Relaxed surfaces of SnCdCa2Te4 (P4/mmm)

Miller indices refer to the conventional cell with roughly a = 6.3 Å, c = 6.3 Å. A slab's termination, or an adsorbate's site, needn't be the most stable one. Unless it was free, the lattice is the bulk crystal's, which may come from another functional.

A (001) slab (4 Ca, 2 Cd, 2 Sn and 8 Te atoms), relaxed in r2SCAN+rVV10 with the first 8 atoms held:
16
Lattice="6.2585 0 0 0 6.2585 0 0 0 24.4905" pbc="T T F"
Te 0 0 10.667
Ca 3.129 0 10.667
Ca 0 3.129 10.667
Te 3.129 3.129 10.667
Sn 0 0 13.824
Te 3.129 0 13.824
Te 0 3.129 13.824
Cd 3.129 3.129 13.824
Te 3.129 0 7.468
Te 0 3.129 7.468
Sn 0 0 7.684
Cd 3.129 3.129 7.715
Ca 3.129 0 16.875
Ca 0 3.129 16.875
Te 0 0 17.03
Te 3.129 3.129 17.019

A (100) slab (4 Ca, 2 Cd, 2 Sn and 8 Te atoms), relaxed in r2SCAN+rVV10 with the first 8 atoms held:
16
Lattice="6.2585 0 0 0 6.3137 0 0 0 24.4078" pbc="T T F"
Te 0 0 10.639
Cd 3.129 0 10.639
Ca 0 3.157 10.639
Te 3.129 3.157 10.639
Sn 0 0 13.769
Te 3.129 0 13.769
Te 0 3.157 13.769
Ca 3.129 3.157 13.769
Te 0 3.157 7.405
Ca 3.129 3.157 7.588
Sn 0 0 7.7
Te 3.129 0 7.66
Cd 3.129 0 16.669
Te 0 0 16.88
Ca 0 3.157 16.854
Te 3.129 3.157 17.011

A (201) slab (8 Ca, 4 Cd, 4 Sn and 16 Te atoms), relaxed in r2SCAN+rVV10 with the first 16 atoms held:
32
Lattice="6.2585 0 0 0 14.0933 0 0 0 27.637" pbc="T T F"
Ca 0 1.439 11.716
Te 3.129 1.439 11.716
Te 0 8.485 11.716
Ca 3.129 8.485 11.716
Te 0 4.267 13.118
Cd 3.129 4.267 13.118
Sn 0 11.314 13.118
Te 3.129 11.314 13.118
Te 0 0.049 14.519
Ca 3.129 0.049 14.519
Ca 0 7.096 14.519
Te 3.129 7.096 14.519
Sn 0 2.878 15.921
Te 3.129 2.878 15.921
Te 0 9.924 15.921
Cd 3.129 9.924 15.921
Te 3.129 13.882 7.666
Sn 0 0.075 7.877
Te 0 2.855 8.807
Ca 3.129 2.701 8.936
Te 0 12.641 10.315
Cd 3.129 12.933 10.412
Te 3.129 5.567 10.464
Sn 0 5.685 10.531
Ca 0 12.695 17.229
Ca 3.129 5.561 17.37
Te 0 5.753 17.396
Te 3.129 12.683 17.438
Cd 3.129 1.518 18.514
Te 0 1.325 18.628
Ca 0 4.028 19.886
Te 3.129 3.972 20.159

A (102) slab (8 Ca, 4 Cd, 4 Sn and 16 Te atoms), relaxed in r2SCAN+rVV10 with the first 16 atoms held:
32
Lattice="6.2585 0 0 0 14.0193 0 0 0 27.7036" pbc="T T F"
Sn 0 2.843 11.738
Te 3.129 2.843 11.738
Te 0 9.853 11.738
Ca 3.129 9.853 11.738
Te 0 0.049 13.147
Cd 3.129 0.049 13.147
Ca 0 7.059 13.147
Te 3.129 7.059 13.147
Te 0 4.265 14.556
Ca 3.129 4.265 14.556
Sn 0 11.275 14.556
Te 3.129 11.275 14.556
Ca 0 1.471 15.966
Te 3.129 1.471 15.966
Te 0 8.481 15.966
Cd 3.129 8.481 15.966
Te 0 11.085 7.561
Cd 3.129 10.895 8.211
Te 3.129 8.141 8.951
Sn 0 8.522 9.047
Te 0 5.494 10.338
Ca 0 12.583 10.279
Te 3.129 12.787 10.355
Cd 3.129 5.585 10.624
Te 3.129 5.891 17.312
Ca 3.129 12.709 17.253
Te 0 12.736 17.395
Sn 0 5.951 17.554
Ca 0 9.918 18.702
Te 3.129 10.138 18.937
Ca 3.129 7.337 19.937
Te 0 7.19 20.295
